Relaxed structures: amorphous Si50Ca31Na10Mg9 oxide

A learned potential made each cell by melting and quenching, and DFT then relaxed it at 0 K.

A cell of the glass, with its volume free (Ca13Mg4Na4O61Si21), relaxed in r2SCAN+rVV10:
103
Lattice="11.1992 0 0 0 11.1992 0 0 0 11.1992" pbc="T T T"
O 6.122 0.198 0.125
Si 9.521 0.888 0.086
Si 2.984 1.446 0.245
Si 5.932 1.781 0.161
Na 3.623 4.524 0.185
O 11.192 0.844 0.308
Si 8.882 7.629 0.335
O 1.969 2.703 0.412
Si 0.557 8.849 0.371
O 8.622 6.026 0.489
O 1.884 7.905 0.453
O 4.134 6.629 0.998
Ca 8.57 3.536 1.167
O 8.67 1.16 1.403
O 1.763 5.008 1.443
O 3.003 0.437 1.467
O 10.739 3.633 1.485
O 6.173 2.639 1.587
Si 1.149 3.549 1.6
O 8.655 8.348 1.769
O 0.219 9.55 1.767
Ca 7.367 10.492 2.028
Ca 0.891 0.418 2.7
Mg 4.151 10.63 2.66
Ca 2.635 6.455 2.812
O 5.491 9.102 2.84
Ca 7.797 6.545 2.859
O 5.685 0.507 2.99
O 1.434 2.754 3
Si 5.743 2.082 3.112
Mg 10.171 8.745 3.137
O 8.379 4.419 3.277
O 0.532 7.328 3.629
O 10.143 1.162 3.809
O 4.468 2.738 3.829
Ca 10.556 3.345 3.932
O 8.532 10.024 3.941
O 2.693 10.722 4.03
O 6.955 2.424 4.176
Si 5.16 8.42 4.246
O 3.651 7.936 4.35
O 9.322 7.241 4.442
Mg 2.666 3.103 4.479
O 6.228 7.127 4.516
Si 9.623 11.052 4.526
Si 7.859 3.715 4.645
O 2.813 5.088 4.659
O 10.966 10.1 4.657
Si 10.826 6.653 4.815
Ca 1.694 8.793 4.947
O 10.983 5.131 5.159
O 6.687 4.658 5.367
Si 2.681 0.234 5.492
O 1.765 1.552 5.542
O 5.622 9.4 5.535
O 8.97 3.272 5.658
O 4.236 0.548 5.906
Si 6.211 6.138 5.876
Ca 5.399 2.594 6.013
Ca 8.254 8.548 6.015
O 9.132 0.178 6.115
Si 3.325 5.125 6.178
O 0.116 7.551 6.161
O 4.729 5.941 6.409
O 6.539 0.508 6.515
Si 5.279 10.64 6.539
O 3.511 3.568 6.619
O 2.161 10.338 6.596
Ca 0.135 0.213 6.807
O 7.143 6.821 6.963
Na 10.089 4.564 7.239
O 2.379 5.925 7.21
Si 7.969 0.253 7.258
Si 10.988 7.952 7.709
O 10.702 9.524 7.842
O 7.84 9.998 7.949
O 4.85 10.185 7.998
O 8.15 1.512 8.219
O 9.631 7.254 8.199
Na 1.761 2.896 8.31
O 1.142 7.617 8.597
O 8.343 4.134 8.749
Si 1.787 6.077 8.706
Ca 2.759 9.622 8.741
O 0.304 1.012 8.795
O 0.756 4.917 9.025
Ca 7.855 6.234 9.025
Mg 9.247 9.348 9.225
Si 8.185 2.681 9.338
O 2.96 6.252 9.849
Ca 6.098 9.683 9.836
Si 0.771 0.348 10.148
O 2.418 0.649 10.12
O 6.818 2.633 10.278
O 7.93 8.206 10.331
O 4.089 8.623 10.279
O 0.845 9.899 10.315
O 9.357 2.307 10.402
O 9.139 10.771 10.484
O 4.375 2.177 10.995
Si 3.368 7.389 11.032
Na 11.128 5.485 11.13
O 10.47 7.914 11.068

A cell of the glass, with its volume free (Ca13Mg4Na4O61Si21), relaxed in r2SCAN+rVV10:
103
Lattice="11.1814 0 0 0 11.1814 0 0 0 11.1814" pbc="T T T"
O 8.906 9.435 0.238
O 4.014 10.609 0.346
Si 2.43 11.018 0.291
Mg 10.878 2.149 0.491
Ca 2.801 3.343 0.505
O 0.23 6.876 0.621
Ca 9.362 5.76 0.742
O 5.341 6.028 0.658
O 10.121 0.364 0.818
O 9.501 3.435 1.044
Ca 4.855 8.347 1.022
O 7.746 7.256 1.07
O 2.199 5.412 1.395
Na 0.023 9.261 1.393
O 4.525 2.401 1.525
O 7.105 2.869 1.596
O 1.165 2.439 1.82
Si 0.972 6.283 1.946
O 1.976 11.117 1.886
Mg 6.648 6.029 2.108
Si 8.527 3.402 2.344
Si 5.686 3.004 2.442
Ca 4.524 0.283 2.46
O 8.197 4.956 2.637
Si 1.447 1.234 2.834
O 10.943 5.617 2.862
O 1.599 7.494 2.867
Ca 9.306 0.022 3.082
O 5.54 4.473 3.068
Na 3.688 5.755 3.222
O 4.961 9.447 3.218
O 7.612 9.814 3.167
O 8.946 2.37 3.484
O 5.912 1.819 3.602
O 6.34 7.31 3.567
O 10.988 9.273 3.728
O 0.244 0.857 3.803
O 2.863 1.366 3.772
Si 6.433 8.937 3.79
Si 0.854 8.153 4.183
Si 10.624 5.575 4.495
Ca 6.995 5.408 4.778
O 0.265 4.266 5.082
O 9.183 5.355 5.083
O 2.655 5.478 5.126
O 0.144 6.938 5.071
Si 6.181 1.972 5.229
O 1.935 8.72 5.239
Si 3.127 1.573 5.4
Ca 0.716 10.62 5.426
O 6.437 9.228 5.467
Ca 9.259 3.101 5.615
O 7.017 3.262 5.594
Na 4.031 9.465 5.559
O 6.944 0.622 5.715
Si 1.766 4.343 5.737
O 4.646 1.933 5.773
O 2.191 2.804 5.819
O 2.675 0.266 6.194
Si 7.02 10.369 6.495
O 6.668 6.107 6.836
Ca 2.024 7.083 6.842
O 8.648 10.229 6.834
O 4.186 7.019 7.286
O 1.577 4.77 7.355
O 9.526 1.456 7.459
O 0.041 10.6 7.545
O 4.809 4.338 7.584
Si 5.281 5.89 7.582
O 9.536 4.016 7.837
O 6.174 10.264 7.85
Si 9.698 11.026 7.799
O 0.543 2.527 8.327
Ca 1.994 0.488 8.388
Ca 8.168 5.673 8.436
Si 10.073 2.666 8.474
O 3.013 2.783 8.572
Si 1.647 3.707 8.594
Ca 5.156 8.476 8.744
O 3.171 9.669 8.718
Si 4.594 3.232 8.766
O 5.568 2.019 8.937
O 1.323 7.662 9.065
O 5.749 6.222 9.182
O 9.44 10.753 9.374
Na 10.506 8.603 9.516
Si 2.36 8.721 9.744
O 8.639 7.361 9.824
Ca 5.782 0.079 9.919
O 9.724 2.364 9.989
O 1.501 4.461 9.987
O 4.575 4.135 10.176
O 7.257 4.559 10.439
Si 5.769 5.238 10.523
Mg 1.816 6.29 10.616
O 3.329 7.74 10.611
O 6.424 8.917 10.599
O 2.056 1.162 10.655
O 1.553 9.75 10.802
Mg 7.943 2.713 10.906
Si 9.001 11.008 10.949
O 7.654 0.707 10.967
Si 7.861 8.222 10.979

A cell of the glass, with its volume free (Ca13Mg3Na4O58Si20), relaxed in r2SCAN+rVV10:
98
Lattice="10.9196 0 0 0 10.9196 0 0 0 10.9196" pbc="T T T"
Ca 1.354 5.008 0.149
Ca 3.221 2.329 0.304
Si 4.207 7.086 0.319
O 4.357 8.709 0.306
Si 6.528 3.162 0.629
O 7.187 4.69 0.556
O 0.019 7.07 0.739
O 2.048 9.712 0.732
Si 3.616 10.106 0.812
O 10.126 2.468 0.86
Si 8.144 8.448 0.947
O 6.777 9.22 0.941
O 2.823 6.687 1.018
O 5.493 6.563 1.186
Ca 0.24 0.044 1.309
O 7.547 2.156 1.457
O 5.168 3.004 1.461
Mg 1.49 8.019 1.56
Si 6.843 5.834 1.701
O 8.009 7.007 1.772
O 9.174 9.48 1.795
O 2.152 3.742 1.977
Si 9.039 2.48 2.067
O 1.951 1.114 2.247
O 4.179 10.449 2.319
Na 9.907 5.788 2.427
O 9.366 0.994 2.813
Si 2.07 2.524 3.039
O 9.088 3.723 3.009
O 0.906 9.407 3.043
Si 8.645 10.46 2.998
Ca 4.292 4.701 3.058
O 6.632 5.166 3.106
Ca 5.56 8.705 3.068
Ca 5.597 1.431 3.215
O 7.155 10.41 3.519
O 4.352 6.866 3.561
Mg 2.589 10.556 3.63
O 3.515 2.533 3.831
O 0.739 2.547 4.039
O 0.295 5.077 4.184
O 10.346 7.463 4.184
Si 10.906 8.984 4.29
O 9.518 9.919 4.326
O 1.909 7.011 4.456
O 3.546 9.078 4.61
Si 3.446 7.471 4.707
O 7.135 2.241 4.796
Ca 7.784 4.324 4.83
Si 0.485 6.461 5.015
Si 0.436 3.746 5.135
O 2.215 0.492 5.409
Ca 9.829 1.325 5.434
O 5.057 4.527 5.366
O 6.217 8.547 5.467
Mg 7.865 9.569 5.479
O 0.701 9.216 5.696
O 9.937 3.499 5.887
Ca 3.578 2.685 6.078
O 5.286 1.003 6.171
Si 6.834 1.482 6.204
O 1.641 3.804 6.187
O 3.887 6.897 6.2
O 7.986 0.338 6.341
Si 4.913 5.628 6.514
O 0.212 6.357 6.543
Ca 4.388 9.873 6.548
Si 1.382 10.538 6.498
O 6.373 6.309 6.976
Si 6.639 7.975 6.972
O 0.051 0.33 7.085
O 8.201 8.402 7.087
O 7.134 2.481 7.503
O 2.399 9.89 7.562
O 4.292 4.8 7.782
Na 1.58 7.669 7.762
Ca 0.256 4.62 7.981
O 5.716 8.752 8.046
Ca 9.441 10.006 8.431
O 2.007 5.769 8.921
Si 7.6 1.969 8.997
Si 3.523 5.298 9.143
O 7.619 0.39 9.213
Na 7.77 5.506 9.231
O 9.078 2.646 9.298
O 0.085 8.471 9.291
O 10 5.866 9.545
Na 1.535 10.208 9.505
O 4.423 6.569 9.719
O 0.753 3.093 9.794
Ca 5.943 9.972 9.888
O 6.508 2.691 10.001
O 10.645 0.568 10.102
Si 10.421 2.165 10.151
Si 10.282 7.329 10.155
O 3.522 4.17 10.26
O 8.762 8.1 10.42
O 4.052 0.284 10.637

A cell of the glass, with its volume free (Ca12Mg4Na4O58Si20), relaxed in r2SCAN+rVV10:
98
Lattice="10.8535 0 0 0 10.8535 0 0 0 10.8535" pbc="T T T"
O 1.025 4.672 0.08
O 1.439 2.055 0.323
O 7.959 9.238 0.288
Ca 3.411 3.522 0.382
Si 3.647 7.29 0.42
O 4.971 8.158 0.482
O 6.514 0.536 0.556
O 9.075 0.931 0.57
Si 1.179 8.709 0.883
Si 7.912 10.688 1.004
Si 5.105 1.101 1.104
O 2.289 9.91 1.275
Ca 6.963 7.152 1.425
O 5.147 2.601 1.815
O 3.326 6.78 1.928
O 0.717 7.808 2.116
O 4.581 0.06 2.222
Ca 0.623 5.423 2.17
Ca 0.109 1.524 2.28
O 7.484 3.497 2.329
O 10.119 3.612 2.293
O 8.739 5.809 2.27
O 5.389 5.154 2.536
Si 3.045 10.505 2.598
O 8.037 10.669 2.606
Si 5.957 3.617 2.797
O 2.84 4.436 2.776
Si 8.813 4.287 2.935
Si 3.854 5.666 3.012
O 2.215 0.857 3.254
O 7.147 8.228 3.37
O 3.169 9.398 3.748
Si 7.838 9.627 3.832
Ca 1.821 7.697 4.131
O 9.398 9.204 4.237
Na 3.105 2.757 4.269
O 5.611 3.191 4.309
O 10.538 1.794 4.416
O 3.861 6.512 4.373
Ca 8.809 6.752 4.362
O 8.632 4.474 4.531
O 0.24 6.138 4.546
Ca 5.127 8.707 4.705
O 7.011 10.187 5.064
Mg 2.319 10.715 5.188
O 0.887 9.337 5.499
Si 0.451 2.316 5.676
Si 10.166 9.248 5.673
O 0.814 3.922 5.822
Si 5.594 3.603 5.915
O 6.044 5.214 5.946
O 1.879 1.612 5.957
Si 0.531 5.535 6.035
O 3.816 9.91 6.247
O 4.055 3.528 6.347
O 9.621 7.853 6.343
Na 3.729 5.727 6.439
O 6.403 7.811 6.355
O 9.491 10.406 6.608
Ca 8.663 3.764 6.679
O 6.644 2.797 6.797
O 1.709 6.363 6.797
Mg 7.404 9.589 6.895
O 10.328 2.019 7.029
Si 6.431 6.372 7.021
O 10.132 5.566 7.099
Mg 2.791 2.546 7.438
Na 1.923 8.751 7.533
O 7.898 5.979 7.607
Si 10.296 0.512 7.703
Si 4.322 10.389 7.716
Si 9.217 7.053 7.798
O 5.966 10.436 7.938
O 3.76 1.019 8.075
O 5.3 6.303 8.217
O 0.812 10.746 8.17
O 8.217 8.395 8.355
Ca 5.803 1.916 8.788
O 9.188 0.562 8.909
O 1.771 3.407 8.875
O 3.77 9.36 8.852
Ca 1.327 5.976 9.113
O 10.239 7.167 9.077
O 4.971 3.879 9.504
Ca 6.043 8.704 9.47
Si 5.302 5.422 9.645
O 7.657 2.596 9.763
Ca 2.326 0.165 9.916
O 10.145 2.899 9.894
Mg 9.469 8.885 9.851
Si 8.971 1.777 9.999
Si 0.858 3.214 10.211
O 3.851 5.947 10.33
O 6.585 5.92 10.453
O 4.145 1.35 10.73
O 2.167 7.783 10.719
Na 8.3 4.479 10.849
O 0.136 9.496 10.843

A cell of the glass, with its volume free (Ca12Mg4Na4O58Si20), relaxed in r2SCAN+rVV10:
98
Lattice="10.8908 0 0 0 10.8908 0 0 0 10.8908" pbc="T T T"
O 3.845 0.385 0.012
O 6.799 6.575 0.076
Ca 10.778 6.14 0.377
Si 4.649 9.915 0.525
Si 10.083 9.005 0.598
O 6.27 9.773 0.64
Si 2.378 0.789 0.693
Ca 4.043 6.639 0.701
Si 2.572 3.589 0.888
O 0.965 3.784 0.88
O 9.296 7.803 1.291
O 8.889 2.279 1.366
Ca 7.312 4.632 1.474
O 2.778 2.09 1.645
O 10.138 10.354 1.6
O 1.864 10.612 1.827
Ca 7.874 0.307 1.879
O 3.359 4.607 1.922
O 9.68 4.976 1.89
O 4.338 10.143 2.143
Mg 10.512 3.102 2.163
Ca 7.244 7.693 2.216
O 5.55 5.923 2.321
Si 0.443 0.006 2.578
O 5.607 3.31 2.676
Si 4.742 4.654 2.844
O 3.452 7.66 2.778
O 0.289 1.497 3.095
Ca 4.373 1.462 3.157
Si 4.064 9.01 3.263
Si 9.502 5.514 3.395
O 7.986 5.955 3.562
O 8.016 9.563 3.594
O 6.329 0.611 3.655
O 0.45 9.851 3.841
O 10.534 6.676 3.903
O 5.541 8.845 4.001
O 9.985 4.069 4.149
Si 6.661 10.047 4.321
O 4.265 4.84 4.42
O 3.168 9.82 4.401
Si 1.644 9.548 4.889
Na 3.471 6.856 4.975
O 9.057 1.753 5.258
O 4.224 2.321 5.27
O 1.505 7.978 5.264
Na 1.236 1.873 5.357
Si 0.015 7.267 5.369
Si 9.379 3.301 5.48
Na 6.956 6.077 5.482
Ca 6.671 2.02 5.623
Si 3.84 3.819 5.636
O 2.201 4.075 5.767
Ca 9.194 10.406 5.819
O 6.791 10.295 5.907
O 8.075 4.078 5.997
O 9.9 8.231 6.14
O 1.337 10.602 6.059
O 0.279 5.948 6.275
O 10.654 3.452 6.619
O 5.086 6.942 6.619
Si 0.958 4.577 6.694
O 4.618 4.341 6.97
Ca 5.331 9.148 7.43
Si 1.873 10.829 7.644
O 1.992 1.534 7.748
Si 5.023 5.771 7.705
O 6.934 2.224 7.852
O 8.741 0.182 7.996
O 3.18 9.951 8.004
O 1.528 4.779 8.207
Ca 8.306 4.07 8.277
O 6.474 5.555 8.452
O 1.554 7.396 8.451
Ca 10.192 8.144 8.451
O 0.646 10.119 8.476
Si 7.378 0.871 8.573
O 7.075 8.071 8.735
O 3.88 6.055 8.827
O 6.154 10.727 8.762
Na 4.338 1.735 8.973
Si 2.246 6.081 9.03
O 8.947 6.233 9.246
Mg 10.227 0.35 9.415
Ca 1.176 2.831 9.405
Si 7.359 6.644 9.454
O 9.839 2.394 9.616
Mg 2.113 8.957 9.593
Mg 7.306 9.558 9.908
O 7.73 1.093 10.248
O 9.239 9.632 10.233
O 3.185 3.339 10.328
O 7.727 3.754 10.405
O 1.194 0.907 10.539
O 2.054 5.963 10.605
Si 8.597 2.449 10.672
O 3.874 8.711 10.691
O 0.567 8.456 10.856

A cell of the glass, with its volume free (Ca13Mg3Na4O58Si20), relaxed in r2SCAN+rVV10:
98
Lattice="11.0745 0 0 0 11.0745 0 0 0 11.0745" pbc="T T T"
O 2.765 3.664 0.164
Si 3.57 8.242 0.499
Ca 0.675 10.003 0.651
Si 4.109 2.933 0.76
O 10.559 7.945 0.763
Si 9.14 8.77 0.791
O 9.492 10.373 0.806
O 5.298 4.011 0.912
O 7.453 5.55 0.904
O 6.434 0.295 1.012
Ca 6.268 8.997 0.972
O 4.019 9.647 1.154
Na 1.391 2.375 1.479
O 3.147 7.201 1.74
Si 6.332 4.873 1.801
O 3.657 2.176 2.072
Na 9.251 6.207 2.149
O 8.275 8.408 2.103
Ca 4.624 0.275 2.513
O 5.455 6.042 2.579
O 1.472 10.047 2.739
O 6.955 3.871 2.971
Si 3.97 6.536 3.012
Ca 1.204 7.685 3.046
O 6.049 9.643 3.245
Ca 8.231 10.424 3.153
O 0.048 5.836 3.386
O 1.011 1.585 3.559
O 2.947 5.63 3.789
Si 0.754 11.021 3.781
O 10.265 10.711 3.934
O 4.252 7.78 4.051
O 5.853 1.68 4.302
Si 6.293 3.234 4.33
Si 5.085 9.121 4.396
Si 0.243 4.889 4.636
O 1.369 3.72 4.773
O 9.899 4.069 4.823
O 4.098 10.318 4.845
O 5.198 4.249 4.88
Si 1.374 2.012 5.158
O 1.048 8.377 5.213
O 1.34 0.113 5.34
Mg 3.273 4.361 5.262
O 8.228 9.678 5.437
Mg 4.464 1.035 5.482
O 7.492 3.274 5.53
O 5.91 8.528 5.71
O 2.911 2.168 5.778
Ca 5.88 6.188 5.918
Si 8.801 4.109 5.97
O 0.528 5.761 6.044
Ca 10.256 10.159 6.091
O 0.152 2.065 6.277
O 8.448 5.675 6.263
Si 0.642 7.364 6.381
Si 7.221 9.111 6.493
Ca 2.534 9.761 6.649
O 10.13 7.776 6.734
O 3.918 5.474 6.901
O 9.049 0.754 7.261
O 4.751 0.567 7.374
Si 10.115 1.932 7.422
O 9.293 3.39 7.369
Si 8.957 6.816 7.358
O 7.658 7.802 7.384
Ca 6.888 1.903 7.567
O 4.954 3.092 7.746
O 1.506 7.736 7.681
O 6.79 10.168 7.663
Mg 3.24 1.998 7.843
Si 4.815 4.662 8.03
O 4.276 9.074 7.968
O 6.228 5.458 8.089
Si 5.227 10.322 8.204
O 2.081 0.41 8.283
Na 0.114 4.506 8.372
O 2.132 3.358 8.645
O 9.4 6.258 8.773
O 10.816 1.791 8.877
Ca 3.397 7.179 8.853
O 10.985 10.232 9.222
Si 0.805 0.548 9.285
O 4.058 4.992 9.459
O 7.228 1.419 9.717
Ca 0.277 7.506 9.721
Ca 8.796 10.774 9.668
Si 2.537 4.396 9.786
O 1.541 5.655 9.813
O 5.413 10.637 9.796
Ca 7.152 6.478 9.952
Na 3.271 10.916 10.414
O 8.159 8.565 10.544
Si 6.036 0.884 10.647
O 2.269 8.477 10.625
O 4.68 1.834 10.714
O 1.285 0.822 10.802
O 4.844 7.61 10.766
